Relaxed structures from a DFT study of these cases:
- interstitial Cl in Mo5Si3 (I4/mcm)
- Cl on Si's site in Mo5Si3 (I4/mcm)
- off-center Cl on Mo's site in Mo5Si3 (I4/mcm)

They can include metastable forms and reference structures, such as a clean host or a free molecule. Learned potentials proposed many of the starting structures, and made any amorphous part.

A periodic cell (ClMo120Si72), relaxed in r2SCAN:
193
Lattice="-9.6414 9.6414 0 -9.6414 -9.6414 0 0 9.6414 14.6871" pbc="T T T"
Mo -10.383 -7.481 -0.001
Si -8.04 -6.429 -0.001
Mo -12.301 -5.563 -0.001
Mo -6.995 -4.077 0.004
Si -11.25 -3.219 -0.001
Mo -8.898 -2.174 0.004
Si -16.065 -1.603 0.021
Si -12.857 1.605 0.009
Si -3.204 1.616 0.001
Mo -9.645 -4.824 1.226
Mo -14.453 0.009 1.228
Si -9.628 -0.002 1.215
Mo -4.818 0.003 1.221
Cl -10.909 3.553 1.248
Si -14.464 4.835 1.215
Si -4.812 4.825 1.223
Si -9.637 9.65 1.223
Mo -9.355 5.107 1.257
Mo -12.295 -4.085 2.449
Si -8.029 -3.208 2.449
Mo -5.565 -2.659 2.439
Mo -10.375 -2.165 2.448
Si -12.844 -1.625 2.446
Mo -7.48 -0.744 2.439
Mo -2.155 0.739 2.448
Si -16.087 1.618 2.446
Si -6.433 1.621 2.448
Mo -18.547 2.167 2.449
Mo -4.081 2.665 2.448
Si -1.615 3.206 2.449
Mo -16.627 4.087 2.448
Si -12.841 8.029 2.448
Mo -11.792 0.649 2.462
Mo -8.854 2.142 2.455
Mo -13.813 2.67 2.462
Mo -6.952 4.112 2.454
Mo -12.321 5.608 2.455
Mo -5.512 6.99 2.458
Mo -10.35 7.51 2.454
Mo -7.472 8.95 2.458
Si -7.937 6.525 2.669
Si -11.477 2.985 3.19
Mo -9.643 -4.822 3.672
Mo -14.45 0.012 3.688
Si -9.627 -0.009 3.684
Mo -4.818 0.002 3.667
Si -14.472 4.835 3.684
Mo -9.652 4.81 3.702
Si -4.803 4.824 3.678
Si -9.638 9.659 3.678
Si -11.249 -3.212 4.899
Mo -8.898 -2.168 4.895
Si -6.433 -1.612 4.895
Mo -11.793 -0.753 4.928
Mo -7.471 0.733 4.894
Si -12.827 1.635 4.939
Si -3.206 1.614 4.892
Mo -15.215 2.669 4.928
Mo -5.552 2.663 4.901
Si -17.674 3.213 4.899
Si -8.01 3.21 4.892
Mo -2.657 4.08 4.9
Mo -6.951 5.547 4.921
Mo -16.63 5.564 4.895
Si -11.252 6.452 4.892
Mo -13.729 6.991 4.894
Mo -4.068 6.983 4.908
Mo -8.915 7.511 4.921
Si -6.433 8.029 4.893
Mo -11.799 8.91 4.901
Mo -7.479 10.394 4.908
Mo -10.382 11.805 4.9
Mo -10.289 2.085 5.05
Mo -12.378 4.173 5.05
Mo -9.64 -4.819 6.124
Mo -14.456 0.006 6.12
Mo -4.818 0.003 6.116
Mo -9.639 4.823 6.129
Si -4.811 4.82 6.124
Si -9.642 9.651 6.124
Si -9.616 -0.048 6.151
Si -14.51 4.846 6.151
Si -6.419 1.607 7.341
Mo -4.076 2.664 7.345
Si -11.258 3.204 7.336
Si -1.61 3.21 7.343
Mo -2.66 5.561 7.345
Si -8.031 6.432 7.333
Mo -5.56 6.983 7.344
Si -12.855 8.043 7.341
Si -3.206 8.028 7.348
Mo -7.479 8.902 7.344
Mo -11.799 10.386 7.345
Si -6.434 11.256 7.348
Mo -8.901 11.802 7.345
Mo -10.382 -2.17 7.359
Mo -7.475 -0.74 7.358
Mo -11.796 0.735 7.361
Mo -8.866 2.154 7.399
Mo -13.727 2.666 7.361
Mo -16.633 4.081 7.359
Mo -6.976 4.07 7.358
Mo -12.308 5.596 7.399
Si -17.669 6.434 7.35
Mo -15.202 6.987 7.358
Mo -10.392 7.487 7.358
Si -9.639 -0.006 8.583
Si -14.468 4.824 8.583
Mo -9.65 4.812 8.567
Si -4.823 4.821 8.561
Mo -14.463 9.641 8.569
Si -9.641 9.639 8.561
Mo -4.819 9.643 8.565
Mo -9.641 14.462 8.569
Mo -8.896 -2.162 9.8
Mo -11.8 -0.745 9.793
Mo -7.479 0.738 9.802
Si -12.853 1.61 9.794
Mo -10.388 2.16 9.798
Mo -15.207 2.662 9.793
Mo -5.565 2.657 9.786
Si -8.031 3.208 9.79
Mo -12.302 4.075 9.798
Mo -2.663 4.08 9.781
Mo -16.624 5.566 9.8
Mo -6.989 5.568 9.782
Si -11.254 6.431 9.79
Si -1.609 6.432 9.787
Mo -13.724 6.984 9.802
Mo -4.082 6.984 9.776
Mo -8.895 7.473 9.782
Si -16.073 8.03 9.795
Si -6.431 8.031 9.772
Mo -11.805 8.897 9.786
Mo -7.479 10.38 9.776
Si -12.851 11.252 9.785
Mo -10.382 11.799 9.781
Si -8.03 12.853 9.787
Si -9.641 0.001 11.017
Si -14.461 4.821 11.017
Mo -9.646 4.816 11.012
Si -4.837 4.82 10.99
Mo -14.463 9.641 11.015
Si -9.642 9.625 10.99
Mo -4.821 9.641 11.009
Mo -9.643 14.46 11.024
Mo -11.799 0.744 12.236
Si -6.436 1.612 12.24
Mo -8.906 2.158 12.235
Mo -13.718 2.663 12.236
Si -11.253 3.209 12.241
Mo -7.006 4.074 12.214
Mo -12.304 5.556 12.235
Mo -2.687 5.582 12.184
Si -8.033 6.429 12.232
Mo -15.203 6.986 12.236
Mo -5.569 6.991 12.207
Mo -10.388 7.456 12.214
Mo -0.741 7.495 12.232
Si -12.851 8.026 12.24
Si -3.209 8.04 12.234
Mo -17.117 8.901 12.236
Mo -7.471 8.893 12.207
Mo -11.804 10.368 12.211
Si -6.423 11.253 12.234
Mo -8.88 11.775 12.184
Mo -13.736 12.299 12.211
Si -11.262 12.842 12.2
Mo -6.967 13.721 12.232
Si -8.03 16.073 12.267
Si -4.921 4.855 13.41
Si -9.607 9.541 13.41
Si -9.644 0.015 13.456
Si -14.447 4.818 13.456
Mo -9.642 4.82 13.46
Mo -14.46 9.643 13.467
Mo -4.817 9.645 13.46
Mo -9.643 14.461 13.454
Mo -10.31 11.634 14.472
Mo -12.47 13.794 14.472
Si -7.99 12.857 14.647
Si -11.246 16.114 14.647
Mo -13.712 6.977 14.675
Mo -4.083 6.986 14.669
Si -6.431 8.031 14.676
Mo -11.788 8.871 14.657
Mo -2.162 8.92 14.677
Mo -17.127 10.391 14.675
Mo -7.476 10.379 14.669
Mo -15.233 12.315 14.657
Mo -5.542 12.3 14.677
Mo -6.927 15.212 14.655
Mo -8.892 17.176 14.655

A periodic cell (ClMo120Si71), relaxed in r2SCAN:
192
Lattice="-9.6414 9.6414 0 -9.6414 -9.6414 0 0 9.6414 14.6871" pbc="T T T"
Mo -12.297 -5.564 0.004
Si -11.253 -3.209 0.005
Mo -13.721 -2.659 0.011
Mo -8.898 -2.165 0.004
Si -16.071 -1.608 0.004
Si -6.428 -1.62 0.001
Mo -11.803 -0.741 0.011
Mo -17.123 0.739 -0.001
Mo -7.484 0.725 0.023
Si -12.854 1.609 0.004
Si -3.201 1.607 0.001
Mo -10.396 2.15 0.031
Mo -15.201 2.661 -0.001
Mo -5.546 2.664 0.023
Mo -12.301 4.071 0
Mo -6.971 5.575 0.031
Mo -8.892 7.48 0
Mo -9.64 -4.823 1.22
Mo -14.461 -0.001 1.229
Si -9.645 -0.005 1.233
Mo -4.815 -0.005 1.227
Si -14.458 4.818 1.22
Mo -9.628 4.807 1.215
Si -4.816 4.825 1.233
Si -9.639 9.638 1.22
Si -8.03 -3.209 2.444
Mo -5.559 -2.664 2.442
Mo -2.157 0.738 2.442
Si -16.074 1.611 2.445
Si -6.431 1.611 2.449
Mo -18.54 2.159 2.442
Mo -13.722 2.662 2.449
Si -11.253 3.207 2.446
Si -1.612 3.209 2.444
Mo -16.621 4.078 2.442
Mo -12.298 5.561 2.444
Si -8.028 6.432 2.446
Mo -10.381 7.477 2.444
Si -12.847 8.027 2.446
Mo -7.483 8.902 2.449
Mo -12.304 -4.077 2.451
Mo -10.386 -2.158 2.451
Si -12.851 -1.611 2.455
Mo -7.483 -0.746 2.452
Mo -11.806 0.741 2.459
Mo -8.899 2.16 2.452
Mo -4.075 2.662 2.452
Mo -6.98 4.078 2.452
Mo -5.562 6.985 2.459
Mo -9.643 -4.819 3.668
Mo -14.465 0.003 3.68
Si -9.644 0.003 3.676
Mo -4.821 0 3.671
Si -14.462 4.82 3.666
Mo -9.642 4.821 3.666
Si -4.823 4.823 3.676
Si -9.641 9.641 3.666
Si -11.259 -3.203 4.89
Mo -8.903 -2.156 4.891
Si -6.435 -1.607 4.891
Mo -11.807 -0.738 4.903
Mo -7.485 0.746 4.893
Si -12.854 1.616 4.905
Si -3.213 1.614 4.891
Mo -10.385 2.161 4.899
Mo -15.206 2.662 4.891
Mo -5.567 2.665 4.893
Si -17.677 3.215 4.891
Si -8.034 3.214 4.898
Mo -12.303 4.082 4.891
Mo -2.665 4.083 4.891
Mo -16.621 5.573 4.875
Mo -6.982 5.565 4.899
Si -11.255 6.434 4.896
Mo -13.722 6.981 4.888
Mo -4.083 6.986 4.903
Mo -8.903 7.482 4.891
Si -6.437 8.033 4.905
Mo -11.801 8.901 4.888
Mo -7.483 10.385 4.891
Mo -10.394 11.8 4.875
Mo -9.651 -4.811 6.115
Mo -14.481 0.019 6.133
Si -9.648 0.002 6.12
Mo -4.824 0.003 6.115
Si -14.458 4.826 6.111
Mo -9.646 4.825 6.119
Si -4.822 4.827 6.12
Si -9.646 9.637 6.111
Si -8.033 -3.192 7.326
Mo -10.391 -2.162 7.345
Mo -7.488 -0.729 7.335
Mo -11.806 0.745 7.346
Si -6.437 1.616 7.345
Mo -8.904 2.161 7.342
Mo -13.733 2.668 7.348
Mo -4.092 2.667 7.335
Si -11.26 3.212 7.345
Si -1.629 3.212 7.326
Mo -16.625 4.125 7.282
Mo -6.982 4.084 7.342
Mo -12.309 5.563 7.345
Mo -2.658 5.571 7.345
Si -8.032 6.439 7.345
Mo -15.2 6.988 7.333
Mo -5.566 6.986 7.346
Mo -10.383 7.488 7.345
Si -12.849 8.029 7.334
Si -3.222 8.042 7.347
Mo -7.488 8.913 7.348
Mo -11.809 10.379 7.333
Mo -8.946 11.805 7.282
Si -6.47 11.291 7.38
Si -9.649 0.004 8.564
Si -14.483 4.828 8.559
Mo -9.642 4.822 8.566
Si -4.825 4.829 8.564
Mo -14.463 9.643 8.56
Si -9.649 9.662 8.559
Mo -4.84 9.661 8.582
Mo -9.619 14.439 8.555
Mo -8.897 -2.149 9.778
Mo -11.806 -0.753 9.792
Mo -7.488 0.74 9.788
Si -12.847 1.607 9.796
Mo -10.384 2.162 9.791
Mo -15.195 2.679 9.79
Mo -5.561 2.668 9.788
Si -8.029 3.208 9.788
Mo -12.316 4.079 9.789
Mo -2.672 4.077 9.778
Mo -16.622 5.641 9.758
Mo -6.982 5.564 9.791
Si -11.252 6.431 9.79
Si -1.59 6.411 9.809
Mo -13.714 6.982 9.782
Mo -4.068 6.985 9.792
Mo -8.899 7.495 9.789
Si -16.066 8.044 9.781
Si -6.428 8.026 9.796
Mo -11.802 8.894 9.782
Mo -7.5 10.374 9.79
Si -12.865 11.245 9.781
Mo -10.462 11.801 9.758
Cl -7.908 12.728 10.325
Si -9.644 0 11.014
Si -14.455 4.841 11.014
Mo -9.641 4.82 11.012
Si -4.821 4.823 11.014
Mo -14.461 9.64 11.016
Si -9.661 9.635 11.014
Mo -4.827 9.648 11.032
Mo -9.605 14.426 10.972
Mo -11.799 0.733 12.239
Si -6.432 1.612 12.234
Mo -8.9 2.157 12.237
Mo -13.712 2.662 12.246
Si -11.252 3.206 12.237
Mo -6.977 4.079 12.237
Mo -2.647 5.537 12.23
Mo -12.3 5.561 12.24
Si -17.656 6.427 12.24
Si -8.026 6.431 12.237
Mo -15.192 6.987 12.242
Mo -5.554 6.978 12.239
Mo -10.382 7.479 12.24
Mo -0.716 7.467 12.23
Si -12.849 8.029 12.245
Si -3.192 8.013 12.226
Mo -17.123 8.902 12.236
Mo -7.483 8.891 12.246
Mo -11.808 10.372 12.242
Mo -13.723 12.302 12.236
Si -11.248 12.835 12.24
Mo -8.927 11.719 12.284
Mo -6.899 13.748 12.284
Si -6.413 11.233 12.367
Mo -9.626 14.447 13.449
Si -9.638 -0.005 13.46
Si -14.439 4.83 13.479
Mo -9.642 4.821 13.462
Si -4.815 4.817 13.46
Mo -14.464 9.643 13.466
Si -9.651 9.619 13.479
Mo -4.797 9.618 13.475
Mo -10.377 2.156 14.685
Si -8.027 3.207 14.683
Mo -6.976 5.557 14.685
Mo -4.069 6.971 14.683
Mo -2.15 8.889 14.683
Si -8.017 12.838 14.662
Si -11.24 16.061 14.675

A periodic cell (ClMo120Si71), relaxed in r2SCAN:
192
Lattice="-9.6414 9.6414 0 -9.6414 -9.6414 0 0 9.6414 14.6871" pbc="T T T"
Mo -10.393 -7.455 0.042
Si -8.029 -6.429 0.014
Mo -12.31 -5.554 0.001
Mo -6.98 -4.08 0.001
Si -11.256 -3.205 0.001
Mo -13.724 -2.659 0
Mo -8.9 -2.156 -0.001
Si -6.435 -1.612 0.001
Mo -2.17 -0.738 0.014
Mo -17.115 0.748 0.028
Mo -7.485 0.743 -0.001
Si -3.215 1.617 0.021
Mo -15.203 2.666 0.001
Mo -5.564 2.664 -0.001
Mo -6.978 5.563 0
Si -11.256 6.435 0.001
Mo -8.908 7.491 -0.001
Mo -9.642 -4.815 1.228
Mo -14.463 -0.003 1.222
Si -9.642 0.001 1.217
Mo -4.824 0 1.227
Si -14.462 4.822 1.224
Mo -9.643 4.824 1.22
Si -4.823 4.823 1.225
Si -9.645 9.649 1.25
Mo -12.306 -4.078 2.449
Si -8.028 -3.206 2.448
Mo -5.559 -2.663 2.448
Mo -10.385 -2.158 2.444
Si -12.851 -1.611 2.446
Mo -7.482 -0.741 2.444
Mo -11.802 0.746 2.441
Si -6.434 1.613 2.446
Mo -8.898 2.162 2.441
Mo -13.723 2.663 2.445
Si -11.253 3.211 2.442
Mo -6.98 4.083 2.446
Mo -12.304 5.563 2.446
Si -8.031 6.435 2.442
Mo -5.563 6.98 2.447
Mo -2.161 0.745 2.46
Si -16.073 1.613 2.45
Mo -18.539 2.163 2.462
Mo -4.084 2.665 2.451
Si -1.615 3.213 2.46
Mo -16.619 4.083 2.45
Mo -10.383 7.486 2.451
Si -12.85 8.031 2.45
Mo -7.483 8.899 2.454
Mo -9.642 -4.818 3.674
Mo -14.463 0.001 3.671
Si -9.642 0.001 3.653
Mo -4.822 -0.001 3.674
Si -14.461 4.821 3.671
Mo -9.641 4.824 3.668
Si -4.822 4.823 3.673
Si -9.642 9.642 3.684
Si -11.254 -3.209 4.898
Mo -8.899 -2.159 4.889
Si -6.434 -1.613 4.897
Mo -11.803 -0.742 4.885
Mo -7.482 0.744 4.886
Si -12.851 1.613 4.889
Si -3.21 1.612 4.901
Mo -10.385 2.163 4.882
Mo -15.2 2.661 4.897
Mo -5.56 2.664 4.896
Si -17.67 3.208 4.898
Si -8.028 3.211 4.889
Mo -12.304 4.083 4.893
Mo -2.663 4.08 4.897
Mo -16.617 5.558 4.895
Mo -6.978 5.561 4.896
Si -11.253 6.434 4.896
Mo -13.721 6.978 4.896
Mo -4.081 6.979 4.897
Mo -8.9 7.482 4.898
Si -6.433 8.029 4.897
Mo -11.801 8.898 4.9
Mo -7.481 10.384 4.898
Mo -10.386 11.8 4.901
Mo -9.641 -4.824 6.121
Mo -14.46 -0.003 6.121
Si -9.642 0.003 6.072
Mo -4.822 -0.002 6.121
Si -14.458 4.819 6.118
Mo -9.639 4.823 6.117
Si -4.821 4.821 6.121
Si -9.64 9.639 6.124
Mo -10.38 -2.165 7.334
Si -12.844 -1.613 7.347
Mo -7.483 -0.741 7.338
Mo -11.812 0.743 7.314
Si -6.433 1.612 7.335
Mo -8.897 2.175 7.318
Mo -13.721 2.663 7.344
Mo -4.082 2.661 7.348
Si -11.252 3.208 7.331
Si -1.615 3.204 7.343
Mo -16.614 4.071 7.341
Mo -6.974 4.083 7.347
Mo -12.299 5.558 7.345
Mo -2.665 5.559 7.343
Si -17.662 6.423 7.322
Si -8.028 6.432 7.345
Mo -15.196 6.97 7.343
Mo -5.558 6.981 7.345
Mo -10.381 7.482 7.346
Si -12.849 8.027 7.345
Mo -7.481 8.898 7.346
Mo -11.799 10.379 7.345
Si -6.429 11.249 7.347
Mo -8.898 11.795 7.343
Si -9.651 0.025 8.428
Si -14.451 4.813 8.567
Mo -9.638 4.819 8.567
Si -4.819 4.819 8.571
Mo -14.458 9.641 8.568
Si -9.64 9.639 8.57
Mo -4.815 9.638 8.569
Mo -9.641 14.447 8.564
Mo -8.875 -2.248 9.74
Mo -11.8 -0.738 9.797
Mo -7.462 0.75 9.781
Si -12.852 1.601 9.799
Mo -10.398 2.168 9.779
Mo -5.577 2.649 9.792
Mo -15.195 2.659 9.794
Si -8.044 3.207 9.806
Mo -12.282 4.066 9.796
Mo -2.665 4.074 9.795
Mo -16.615 5.551 9.784
Mo -6.975 5.559 9.793
Si -11.251 6.435 9.789
Si -1.626 6.415 9.776
Mo -13.715 6.97 9.795
Mo -4.081 6.992 9.794
Mo -8.899 7.482 9.793
Si -16.053 8.022 9.779
Si -6.435 8.029 9.792
Mo -11.798 8.901 9.793
Mo -7.48 10.379 9.793
Si -12.85 11.252 9.794
Mo -10.38 11.795 9.792
Si -8.026 12.84 9.791
Cl -9.534 -0.276 10.929
Si -14.458 4.817 11.016
Mo -9.64 4.828 11.017
Si -4.819 4.819 11.015
Mo -14.468 9.64 11.015
Si -9.641 9.639 11.016
Mo -4.819 9.638 11.021
Mo -9.638 14.46 11.012
Si -6.437 1.612 12.247
Mo -13.714 2.651 12.243
Si -11.245 3.217 12.236
Mo -6.985 4.083 12.239
Mo -12.305 5.561 12.238
Mo -2.655 5.565 12.242
Si -8.029 6.438 12.242
Mo -15.202 6.987 12.24
Mo -5.558 6.977 12.238
Mo -0.744 7.448 12.247
Mo -10.383 7.483 12.239
Si -12.848 8.031 12.24
Si -3.206 8.038 12.244
Mo -7.485 8.898 12.239
Mo -11.803 10.382 12.238
Si -6.437 11.251 12.238
Mo -8.902 11.798 12.239
Mo -13.726 12.303 12.236
Si -11.256 12.846 12.237
Mo -6.974 13.716 12.234
Mo -11.83 0.776 12.286
Mo -8.901 2.195 12.286
Mo -17.115 8.903 12.252
Si -8.018 16.057 12.258
Si -14.463 4.822 13.462
Mo -9.643 4.826 13.467
Si -4.821 4.82 13.463
Mo -14.466 9.643 13.463
Si -9.642 9.641 13.46
Mo -4.828 9.64 13.466
Mo -9.643 14.457 13.46
Si -9.657 0.044 13.553
Mo -4.083 6.977 14.686
Si -16.081 8.029 14.685
Mo -11.801 8.901 14.684
Si -12.852 11.254 14.684
Mo -10.384 11.798 14.685
Si -8.03 12.852 14.685
Mo -12.305 13.722 14.685

A periodic cell (ClMo120Si71), relaxed in r2SCAN:
192
Lattice="-9.6414 9.6414 0 -9.6414 -9.6414 0 0 9.6414 14.6871" pbc="T T T"
Mo -10.383 -7.474 0.02
Si -8.027 -6.435 0.006
Mo -12.308 -5.559 -0.001
Mo -4.083 -2.666 0
Si -16.076 -1.614 0.007
Mo -2.168 -0.742 0.02
Mo -17.115 0.742 0.019
Si -3.207 1.614 0.006
Mo -15.2 2.667 -0.001
Mo -6.975 5.559 0
Si -11.255 6.435 0.007
Mo -8.9 7.474 0.02
Mo -9.64 -4.821 1.223
Mo -14.463 -0.001 1.223
Si -9.641 0 1.217
Mo -4.82 0.001 1.223
Si -14.462 4.821 1.223
Mo -9.642 4.821 1.223
Si -4.821 4.821 1.223
Si -9.641 9.641 1.268
Mo -12.304 -4.081 2.446
Si -8.029 -3.209 2.445
Mo -5.56 -2.663 2.446
Mo -10.385 -2.16 2.442
Si -12.85 -1.612 2.445
Mo -7.481 -0.743 2.442
Mo -11.801 0.743 2.442
Si -6.432 1.612 2.445
Mo -8.898 2.16 2.442
Mo -13.722 2.663 2.446
Mo -4.082 2.664 2.449
Si -11.254 3.209 2.445
Mo -16.619 4.082 2.449
Mo -6.979 4.081 2.446
Mo -12.305 5.56 2.449
Mo -5.56 6.978 2.449
Mo -2.16 0.743 2.458
Si -16.073 1.613 2.452
Mo -18.54 2.16 2.458
Si -1.613 3.209 2.452
Si -8.028 6.432 2.452
Mo -10.385 7.481 2.458
Si -12.851 8.028 2.452
Mo -7.481 8.898 2.458
Mo -9.642 -4.821 3.672
Mo -14.462 0 3.672
Si -9.641 0 3.653
Mo -4.821 0 3.672
Si -14.462 4.821 3.672
Mo -9.641 4.821 3.672
Si -4.821 4.821 3.672
Si -9.641 9.641 3.69
Si -11.254 -3.209 4.892
Mo -8.898 -2.16 4.885
Si -6.432 -1.613 4.892
Mo -11.802 -0.743 4.886
Mo -7.481 0.743 4.885
Si -12.851 1.613 4.892
Si -3.209 1.612 4.899
Mo -10.385 2.16 4.885
Mo -15.202 2.663 4.898
Mo -5.56 2.664 4.895
Si -17.671 3.209 4.899
Si -8.028 3.209 4.892
Mo -12.305 4.082 4.895
Mo -2.663 4.081 4.898
Mo -16.619 5.56 4.895
Mo -6.978 5.56 4.897
Si -11.254 6.432 4.899
Mo -13.722 6.978 4.897
Mo -4.082 6.978 4.895
Mo -8.898 7.481 4.902
Si -6.432 8.029 4.899
Mo -11.802 8.898 4.902
Mo -7.481 10.385 4.902
Mo -10.385 11.801 4.902
Mo -9.64 -4.82 6.12
Mo -14.461 -0.001 6.12
Si -9.641 0 6.076
Mo -4.821 0.001 6.12
Si -14.462 4.821 6.12
Mo -9.642 4.82 6.12
Si -4.821 4.821 6.12
Si -9.641 9.641 6.127
Si -8.027 -3.207 7.337
Mo -10.383 -2.168 7.324
Si -12.848 -1.614 7.337
Mo -7.474 -0.742 7.324
Mo -11.809 0.742 7.324
Si -6.435 1.614 7.337
Mo -8.9 2.167 7.324
Mo -13.724 2.667 7.344
Mo -4.081 2.661 7.346
Si -11.255 3.207 7.337
Si -1.612 3.209 7.346
Mo -16.621 4.081 7.346
Mo -6.975 4.083 7.344
Mo -12.303 5.56 7.346
Mo -2.667 5.559 7.344
Si -8.029 6.432 7.346
Mo -15.2 6.975 7.344
Mo -5.56 6.98 7.346
Mo -10.383 7.483 7.347
Si -12.851 8.029 7.346
Mo -7.483 8.9 7.347
Mo -11.8 10.383 7.347
Si -6.432 11.254 7.346
Mo -8.9 11.8 7.346
Si -9.641 -0.001 8.435
Si -14.462 4.821 8.57
Mo -9.642 4.821 8.567
Si -4.821 4.821 8.57
Mo -14.462 9.642 8.567
Si -9.641 9.641 8.571
Mo -4.821 9.641 8.567
Mo -9.641 14.462 8.567
Mo -8.891 -2.169 9.773
Mo -11.811 -0.75 9.773
Mo -7.472 0.75 9.773
Si -12.857 1.608 9.786
Mo -10.391 2.17 9.773
Mo -5.568 2.65 9.792
Mo -15.204 2.665 9.795
Si -8.033 3.215 9.786
Mo -12.291 4.073 9.792
Mo -2.665 4.079 9.795
Mo -16.633 5.568 9.792
Mo -6.977 5.563 9.795
Si -11.253 6.435 9.793
Si -1.608 6.426 9.786
Mo -13.72 6.977 9.795
Mo -4.073 6.992 9.792
Mo -8.901 7.482 9.793
Si -16.067 8.033 9.786
Si -6.435 8.03 9.793
Mo -11.801 8.901 9.793
Mo -7.482 10.382 9.793
Si -12.848 11.253 9.793
Mo -10.382 11.801 9.793
Si -8.03 12.848 9.793
Cl -9.641 0.004 11.015
Si -14.462 4.821 11.015
Mo -9.641 4.816 11.015
Si -4.821 4.821 11.015
Mo -14.467 9.641 11.015
Si -9.641 9.641 11.015
Mo -4.816 9.641 11.015
Mo -9.641 14.466 11.015
Mo -13.715 2.65 12.239
Si -11.25 3.215 12.245
Mo -6.992 4.073 12.239
Mo -12.306 5.563 12.236
Mo -2.649 5.568 12.239
Si -8.03 6.435 12.238
Mo -15.21 6.992 12.239
Mo -5.563 6.977 12.236
Mo -10.382 7.482 12.237
Si -12.848 8.03 12.238
Si -3.215 8.033 12.245
Mo -7.482 8.901 12.237
Mo -11.801 10.382 12.237
Si -16.067 11.25 12.245
Si -6.435 11.253 12.238
Mo -8.901 11.801 12.237
Mo -13.72 12.306 12.236
Si -11.253 12.848 12.238
Mo -6.977 13.72 12.236
Si -8.033 16.067 12.244
Mo -11.811 0.75 12.258
Mo -8.891 2.17 12.258
Mo -0.75 7.472 12.258
Mo -17.113 8.891 12.258
Si -14.462 4.821 13.46
Mo -9.641 4.821 13.463
Si -4.821 4.821 13.46
Mo -14.462 9.641 13.463
Si -9.641 9.641 13.46
Mo -4.82 9.642 13.463
Mo -9.642 14.462 13.463
Si -9.641 -0.001 13.596
Mo -6.98 5.56 14.684
Si -11.254 6.432 14.685
Mo -13.723 6.98 14.684
Mo -8.9 7.483 14.684
Si -6.432 8.029 14.685
Mo -11.8 8.9 14.684
Mo -7.483 10.383 14.684
Si -12.851 11.254 14.685
Mo -10.383 11.8 14.684
Mo -5.56 12.303 14.684
Si -8.029 12.851 14.685
Mo -12.303 13.723 14.684
